Relaxed surfaces of InTi3N2 (P63/mmc)

Miller indices refer to the conventional cell with roughly a = 3.1 Å, c = 18.8 Å. A slab's termination, or an adsorbate's site, needn't be the most stable one. Unless it was free, the lattice is the bulk crystal's, which may come from another functional.

A (10-10) slab with In2Ti2 beyond the crystal's formula (In10N16Ti26), relaxed in r2SCAN:
52
Lattice="3.054 0 0 0 18.8264 0 0 0 25.2795" pbc="T T F"
In 0 14.12 6.995
In 0 4.707 7.208
Ti 0 0.071 7.572
Ti 0 9.342 7.572
Ti 1.527 2.357 8.247
Ti 1.527 7.056 8.247
N 1.527 10.555 8.225
N 1.527 17.684 8.225
Ti 0 11.646 9.059
Ti 0 16.594 9.059
N 0 1.31 9.162
N 0 8.103 9.162
In 1.527 14.12 9.743
Ti 1.527 0.074 10.039
In 1.527 4.707 9.998
Ti 1.527 9.34 10.039
Ti 0 2.336 10.923
Ti 0 7.077 10.923
N 0 10.632 10.853
N 0 17.607 10.853
Ti 1.527 11.715 11.697
Ti 1.527 16.525 11.697
N 1.527 1.278 11.811
N 1.527 8.135 11.811
In 0 14.12 12.52
Ti 0 0 12.64
Ti 0 9.413 12.64
In 0 4.707 12.76
N 1.527 10.691 13.468
N 1.527 17.548 13.468
Ti 1.527 2.302 13.582
Ti 1.527 7.111 13.582
N 0 1.219 14.426
N 0 8.194 14.426
Ti 0 11.749 14.357
Ti 0 16.491 14.357
Ti 1.527 9.487 15.241
Ti 1.527 18.753 15.241
In 1.527 14.12 15.282
In 1.527 4.707 15.537
N 0 10.723 16.117
N 0 17.516 16.117
Ti 0 2.233 16.22
Ti 0 7.181 16.22
Ti 1.527 11.77 17.033
Ti 1.527 16.469 17.033
N 1.527 1.142 17.055
N 1.527 8.271 17.055
Ti 0 9.484 17.708
Ti 0 18.755 17.708
In 0 14.12 18.071
In 0 4.707 18.285

A (10-10) slab with In2Ti4 beyond the crystal's formula (In18N32Ti52), relaxed in r2SCAN:
102
Lattice="3.054 0 0 0 37.6529 0 0 0 25.2795" pbc="T T F"
In 0 14.126 6.988
In 0 4.693 7.212
In 0 23.545 7.215
Ti 0 0.038 7.581
Ti 0 9.341 7.556
Ti 0 18.903 7.573
Ti 0 28.194 7.597
Ti 1.527 2.333 8.229
Ti 1.527 7.053 8.23
N 1.527 10.556 8.21
N 1.527 17.688 8.225
Ti 1.527 21.19 8.249
Ti 1.527 25.902 8.249
N 1.527 29.425 8.245
N 1.527 36.46 8.231
Ti 0 11.648 9.042
N 0 8.1 9.145
Ti 0 16.597 9.058
Ti 0 30.46 9.141
Ti 0 35.427 9.127
N 0 1.3 9.159
N 0 20.141 9.164
N 0 26.936 9.179
In 1.527 32.944 9.612
In 1.527 14.121 9.736
Ti 1.527 0.066 10.042
In 1.527 4.699 10.004
Ti 1.527 9.338 10.023
Ti 1.527 18.902 10.039
In 1.527 23.54 10.003
Ti 1.527 28.171 10.058
N 0 10.632 10.834
Ti 0 2.334 10.909
Ti 0 7.071 10.902
N 0 17.61 10.851
Ti 0 21.165 10.925
Ti 0 25.908 10.934
N 0 29.453 10.89
N 0 36.436 10.873
Ti 1.527 11.716 11.682
Ti 1.527 16.525 11.695
Ti 1.527 30.553 11.736
Ti 1.527 35.338 11.725
N 1.527 1.276 11.804
N 1.527 8.133 11.789
N 1.527 20.106 11.812
N 1.527 26.963 11.829
In 0 14.119 12.512
In 0 32.947 12.476
Ti 0 0 12.64
Ti 0 9.41 12.621
Ti 0 18.826 12.64
Ti 0 28.243 12.658
In 0 4.705 12.804
In 0 23.534 12.767
Ti 1.527 7.1 13.543
N 1.527 10.689 13.451
N 1.527 17.547 13.467
N 1.527 29.52 13.491
N 1.527 36.377 13.475
Ti 1.527 2.315 13.554
Ti 1.527 21.128 13.585
Ti 1.527 25.937 13.597
Ti 0 11.745 14.346
N 0 1.217 14.406
N 0 8.199 14.39
Ti 0 16.487 14.354
N 0 20.043 14.428
N 0 27.021 14.445
Ti 0 30.582 14.377
Ti 0 35.319 14.37
Ti 1.527 9.482 15.221
Ti 1.527 18.75 15.241
Ti 1.527 37.587 15.238
In 1.527 14.112 15.276
Ti 1.527 28.314 15.257
In 1.527 32.954 15.276
In 1.527 23.532 15.543
In 1.527 4.709 15.668
Ti 0 7.193 16.139
N 0 10.717 16.101
N 0 17.512 16.116
N 0 29.553 16.135
N 0 36.353 16.121
Ti 0 2.226 16.152
Ti 0 21.056 16.222
Ti 0 26.005 16.237
N 1.527 1.193 17.049
N 1.527 8.228 17.034
Ti 1.527 11.751 17.03
Ti 1.527 16.463 17.031
Ti 1.527 30.6 17.05
N 1.527 19.964 17.054
N 1.527 27.097 17.07
Ti 1.527 35.32 17.05
Ti 0 9.459 17.682
Ti 0 18.75 17.707
Ti 0 28.312 17.723
Ti 0 37.615 17.699
In 0 14.107 18.064
In 0 32.96 18.068
In 0 23.526 18.291
